Relaxed structures: P63/mmc Sr(0001) on Pm-3m TiTc(110)

4 cells of Sr(0001) on 5 of TiTc(110), with [11-20] along [1-10]; the film is strained by +4.2% and +2.1% in the plane and −1.3% along its normal. The learned potential PET-MAD placed the film on the substrate, for up to three pairs of terminations. DFT then relaxed up to 6 Å on each side of the interface, with the rest of the substrate held and the rest of the film rigid, and the same atoms of each slab alone.

The interface (Sr16Tc30Ti30), relaxed in r2SCAN+rVV10:
76
Lattice="0 4.3672 0 -15.4402 0 0 0 0 38.4" pbc="T T F"
Ti -15.438 2.178 7.232
Ti -12.35 2.178 7.232
Ti -9.262 2.178 7.232
Ti -6.174 2.178 7.232
Ti -3.086 2.178 7.232
Tc -13.894 4.365 7.17
Tc -10.806 4.365 7.17
Tc -7.718 4.365 7.17
Tc -4.63 4.365 7.17
Tc -1.542 4.365 7.17
Tc -13.893 2.183 9.299
Tc -10.805 2.183 9.299
Tc -7.717 2.183 9.299
Tc -4.629 2.183 9.299
Tc -1.541 2.183 9.299
Ti -15.436 4.366 9.318
Ti -12.348 4.366 9.318
Ti -9.26 4.366 9.318
Ti -6.172 4.366 9.318
Ti -3.084 4.366 9.318
Ti -12.354 2.183 11.478
Ti -9.266 2.183 11.478
Ti -6.178 2.183 11.478
Ti -3.09 2.183 11.478
Ti -0.002 2.183 11.478
Tc -13.896 4.367 11.475
Tc -10.808 4.367 11.475
Tc -7.72 4.367 11.475
Tc -4.632 4.367 11.475
Tc -1.544 4.367 11.475
Ti -9.269 0 13.629
Ti -6.177 0 13.625
Ti -3.087 0 13.63
Tc -13.899 2.183 13.647
Tc -10.809 2.183 13.645
Tc -7.718 2.183 13.64
Tc -4.637 2.183 13.64
Tc -1.546 2.183 13.646
Ti -12.357 4.367 13.636
Ti 0.001 4.367 13.636
Tc -10.821 0 15.832
Tc -7.714 0 15.813
Tc -4.641 0 15.814
Tc -1.534 0 15.833
Ti -12.345 2.183 15.812
Ti -9.261 2.184 15.795
Ti -6.177 2.183 15.807
Ti -3.094 2.184 15.797
Ti -0.012 2.183 15.814
Tc -13.898 4.367 15.838
Ti -9.262 0 17.819
Ti -3.094 0.001 17.819
Tc -13.889 2.184 17.945
Ti -12.35 4.366 17.936
Ti -6.179 4.366 17.901
Ti -0.005 4.366 17.937
Tc -7.79 2.184 18.008
Tc -4.574 2.184 18.006
Tc -10.83 2.184 18.097
Tc -1.525 2.184 18.098
Sr -13.937 2.182 20.831
Sr -6.186 2.182 20.795
Sr -10.038 4.363 20.877
Sr -2.357 4.366 20.879
Sr -0.993 2.182 24.447
Sr -12.585 4.365 24.435
Sr -4.862 4.365 24.437
Sr -8.711 2.18 24.463
Sr -13.918 2.182 27.919
Sr -6.198 2.182 27.919
Sr -10.058 4.365 27.919
Sr -2.338 4.365 27.919
Sr -8.719 2.183 31.326
Sr -0.999 2.183 31.326
Sr -12.579 4.366 31.326
Sr -4.859 4.366 31.326

The strained slab of P63/mmc Sr(0001) alone (Sr16), relaxed in r2SCAN+rVV10:
16
Lattice="0 4.3672 0 -15.4402 0 0 0 0 24" pbc="T T F"
Sr -10.041 0.003 6.856
Sr -2.321 0.003 6.856
Sr -13.901 2.187 6.856
Sr -6.181 2.187 6.856
Sr -8.717 2.177 10.263
Sr -0.997 2.177 10.263
Sr -12.577 4.361 10.263
Sr -4.857 4.361 10.263
Sr -10.097 0 13.736
Sr -2.377 0 13.736
Sr -13.957 2.183 13.736
Sr -6.237 2.183 13.736
Sr -12.617 0.001 17.144
Sr -4.897 0.001 17.144
Sr -8.757 2.184 17.144
Sr -1.037 2.184 17.144
